Relaxed structures from a DFT study of a free-standing (100) film of 6 cation layers cut from β (C2/m) Ga2O3; indexed on a 12.2 × 3.0 × 5.8 Å cell, 2×1 cell, with 4 H2O taken up on each face per 35 Å² cell

They can include metastable forms, forms that only their symmetry keeps from distorting, and reference structures, such as a clean host or a free molecule. Many lattices were held, and may come from another functional. Learned potentials proposed many of the starting structures, and made any amorphous part.

A film (24 Ga, 16 H and 44 O atoms), relaxed in r2SCAN+rVV10:
84
Lattice="6.0842 0 0 0 5.8131 0 0 0 35.5" pbc="T T F"
H 3.069 0.215 6.978
H 5.75 5.65 7.132
O 0.562 0.166 7.322
H 2.558 2.755 7.388
O 3.815 5.684 7.482
H 0.17 1.822 7.674
H 4.988 2.817 7.67
H 3.587 4.729 7.659
O 5.966 2.755 7.866
O 3.315 3.059 7.896
H 0.9 5.394 8.024
H 4.326 1.018 8.84
O 4.507 1.378 9.741
O 1.51 4.335 9.743
O 1.526 1.69 9.782
Ga 3 2.993 9.805
Ga 0.091 2.997 9.881
O 4.611 4.106 9.896
Ga 1.529 0.102 10.72
Ga 4.568 5.662 10.855
O 0.029 0.032 11.798
O 3.02 0.011 11.801
O 0.009 2.842 11.828
O 3.047 2.863 11.8
Ga 1.536 2.88 12.862
Ga 4.561 2.869 12.855
Ga 0.013 5.691 13.721
Ga 3.038 5.687 13.724
O 1.525 4.467 13.802
O 4.569 4.484 13.751
O 1.529 1.292 13.869
O 4.564 1.29 13.862
O 0.002 0.114 15.699
O 3.049 0.113 15.702
O 0.001 2.728 15.79
O 3.048 2.729 15.789
Ga 1.525 1.527 15.858
Ga 4.566 1.52 15.857
Ga 0.003 4.334 16.679
Ga 3.045 4.334 16.682
O 1.524 4.373 17.716
O 4.567 4.374 17.716
O 1.525 1.377 17.789
O 4.565 1.376 17.789
Ga 0.003 1.415 18.823
Ga 3.045 1.414 18.826
Ga 1.523 4.222 19.647
Ga 4.566 4.227 19.649
O 0.001 3.02 19.716
O 3.047 3.021 19.715
O 0.001 5.636 19.803
O 3.048 5.635 19.806
O 1.521 4.458 21.637
O 4.57 4.46 21.643
O 1.526 1.284 21.703
Ga 0.013 0.062 21.781
Ga 3.037 0.059 21.784
O 4.566 1.267 21.755
Ga 1.516 2.871 22.643
Ga 4.575 2.881 22.65
O 0.005 2.892 23.705
O 3.043 2.912 23.678
O 0.031 5.745 23.704
O 3.022 5.722 23.707
Ga 4.567 0.096 24.65
Ga 1.522 5.656 24.786
O 4.526 1.652 25.61
Ga 2.962 2.763 25.625
Ga 0.051 2.765 25.7
O 1.526 4.067 25.724
O 1.542 1.423 25.762
O 4.63 4.381 25.765
H 4.814 4.741 26.665
H 2.163 0.373 27.477
O 5.822 2.701 27.609
O 3.173 3.007 27.64
H 5.559 1.033 27.844
H 4.151 2.944 27.836
H 2.887 3.941 27.83
O 5.335 0.076 28.019
H 0.495 3.009 28.116
O 2.502 5.599 28.177
H 3.397 0.116 28.368
H -0.001 5.548 28.522

A film (24 Ga, 16 H and 44 O atoms), relaxed in r2SCAN+rVV10:
84
Lattice="6.0842 0 0 0 5.8131 0 0 0 35.4" pbc="T T F"
H 0.705 0.013 6.984
H 3.188 0.382 7.003
O 1.254 0.804 7.059
H 2.654 2.789 7.192
H 0.189 2.217 7.267
O 4.027 0.066 7.376
H 4.891 3.008 7.558
H 3.838 4.937 7.582
O 5.897 3.014 7.705
O 3.335 3.129 7.779
H 1.388 0.946 8.032
H 4.427 1.05 8.683
O 4.581 1.434 9.598
O 1.52 1.647 9.582
Ga 0.062 3.004 9.73
Ga 2.998 3.028 9.672
O 1.511 4.296 9.684
O 4.597 4.145 9.797
Ga 1.531 0.083 10.603
Ga 4.58 5.717 10.719
O 3.031 0.048 11.666
O 0.036 0.056 11.677
O 0.011 2.836 11.685
O 3.042 2.849 11.659
Ga 1.534 2.894 12.724
Ga 4.562 2.885 12.71
O 4.569 4.499 13.609
Ga 0.015 5.708 13.595
Ga 3.042 5.71 13.591
O 1.532 1.312 13.742
O 4.566 1.311 13.733
O 1.53 4.485 13.657
O 0.003 0.133 15.569
O 3.051 0.134 15.571
Ga 1.527 1.55 15.728
Ga 4.567 1.547 15.726
O 0.003 2.752 15.663
O 3.049 2.754 15.664
Ga 0.004 4.357 16.555
Ga 3.047 4.359 16.556
O 1.525 4.4 17.591
O 4.568 4.4 17.591
O 1.525 1.402 17.661
O 4.567 1.402 17.661
Ga 0.004 1.446 18.696
Ga 3.046 1.446 18.698
Ga 1.524 4.255 19.523
Ga 4.567 4.259 19.524
O 0.002 3.05 19.59
O 3.048 3.052 19.59
O 0.002 5.668 19.679
O 3.049 5.668 19.682
O 1.522 4.492 21.512
O 4.571 4.494 21.518
O 1.527 1.318 21.58
O 4.567 1.301 21.632
Ga 0.014 0.096 21.658
Ga 3.038 0.094 21.661
Ga 1.517 2.905 22.518
Ga 4.576 2.916 22.527
O 0.007 2.926 23.581
O 3.044 2.946 23.555
O 0.032 5.778 23.582
O 3.023 5.755 23.584
Ga 4.568 0.131 24.528
Ga 1.524 5.69 24.663
O 4.528 1.687 25.487
Ga 2.964 2.798 25.503
O 1.545 1.457 25.639
Ga 0.055 2.799 25.576
O 1.529 4.102 25.603
O 4.631 4.415 25.643
H 4.814 4.773 26.544
H 2.164 0.395 27.369
O 5.826 2.734 27.485
O 3.177 3.036 27.519
H 5.559 1.066 27.73
H 4.155 2.972 27.713
H 2.89 3.968 27.715
O 5.331 0.111 27.91
H 0.499 3.045 27.991
O 2.503 5.624 28.071
H 3.4 0.139 28.258
H 6.077 5.582 28.416

A film (24 Ga, 16 H and 44 O atoms), relaxed in r2SCAN+rVV10:
84
Lattice="6.0842 0 0 0 5.8131 0 0 0 35.3" pbc="T T F"
H 0.704 0.012 7.007
H 3.186 0.379 7.025
O 1.254 0.803 7.085
H 2.651 2.783 7.214
H 0.185 2.213 7.29
O 4.027 0.06 7.393
H 4.886 3.002 7.583
H 3.836 4.933 7.601
O 5.892 3.008 7.729
O 3.33 3.122 7.803
H 1.386 0.944 8.059
H 4.423 1.04 8.705
O 4.574 1.424 9.621
O 1.515 1.637 9.606
Ga 2.994 3.016 9.695
O 1.508 4.286 9.708
Ga 0.058 2.996 9.755
O 4.592 4.134 9.822
Ga 1.526 0.073 10.627
Ga 4.575 5.706 10.743
O 0.031 0.043 11.701
O 3.026 0.036 11.69
O 0.007 2.822 11.708
O 3.037 2.835 11.682
Ga 1.529 2.877 12.748
Ga 4.558 2.867 12.733
O 4.565 4.482 13.631
Ga 0.011 5.689 13.618
Ga 3.039 5.692 13.615
O 1.526 4.468 13.68
O 1.528 1.295 13.767
O 4.563 1.293 13.757
O 0 0.112 15.593
O 3.049 0.113 15.594
Ga 4.565 1.524 15.75
O 0.001 2.731 15.687
O 3.048 2.732 15.688
Ga 1.525 1.53 15.752
Ga 0.003 4.335 16.579
Ga 3.045 4.337 16.58
O 1.524 4.377 17.615
O 4.566 4.377 17.617
O 1.524 1.378 17.683
O 4.565 1.378 17.685
Ga 0.002 1.417 18.72
Ga 3.045 1.418 18.72
Ga 4.566 4.224 19.548
O 0.005 3.022 19.612
O 3.042 3.023 19.613
Ga 1.523 4.228 19.55
O 0.006 5.641 19.705
O 3.041 5.642 19.707
O 1.52 4.461 21.543
O 4.569 4.46 21.533
O 4.567 1.287 21.619
Ga 3.052 0.064 21.681
Ga 6.079 0.062 21.684
O 1.522 1.273 21.668
Ga 1.514 2.887 22.567
Ga 4.57 2.878 22.551
O 3.048 2.936 23.591
O 6.078 2.923 23.617
O 3.071 5.716 23.599
O 6.067 5.723 23.609
Ga 1.531 0.053 24.557
Ga 4.566 5.688 24.673
O 1.548 1.626 25.478
Ga 3.098 2.765 25.545
O 4.548 1.474 25.592
Ga 6.034 2.743 25.604
O 4.556 4.123 25.693
O 1.532 4.336 25.678
H 1.382 4.719 26.594
H 4.429 4.818 27.241
O 0.287 2.64 27.496
O 2.847 2.755 27.57
H 0.798 0.828 27.698
H 1.842 2.763 27.717
O 0.988 5.701 27.907
H 3.226 3.55 28.009
H 5.692 2.982 28.084
O 4.299 4.96 28.215
H 0.146 5.384 28.275
H 3.752 5.752 28.293
